Relaxed structures from a DFT study of gaseous Se(SH)2; name: bis(sulfanyl)selenium

They can include metastable forms and fragments. An ion may have rearranged or come apart. Learned potentials proposed many of the starting structures.

The neutral form of Se(SH)2 (2 H, 2 S and 1 Se atoms, singlet), relaxed in ωB97X-D3(BJ):
5
pbc="F F F"
Se -0.712 0.047 -0.899
S -0.564 1.437 0.773
H -1.381 0.79 1.615
S 0.808 -1.454 -0.465
H 1.848 -0.819 -1.024

The cation of Se(SH)2 (2 H, 2 S and 1 Se atoms, charge +1, doublet), relaxed in ωB97X-D3(BJ):
5
pbc="F F F"
Se -0.476 -0.145 -0.589
S -0.563 1.282 1.002
H -1.543 1.98 0.398
S 1.385 -1.026 -0.006
H 1.196 -2.092 -0.806

The anion of Se(SH)2 (2 H, 2 S and 1 Se atoms, charge -1, doublet), relaxed in ωB97X-D3(BJ):
5
pbc="F F F"
Se -0.578 -0.206 -0.228
S -0.998 1.042 1.792
H -0.778 0.033 2.645
S 1.131 -0.995 -1.742
H 1.224 0.126 -2.467
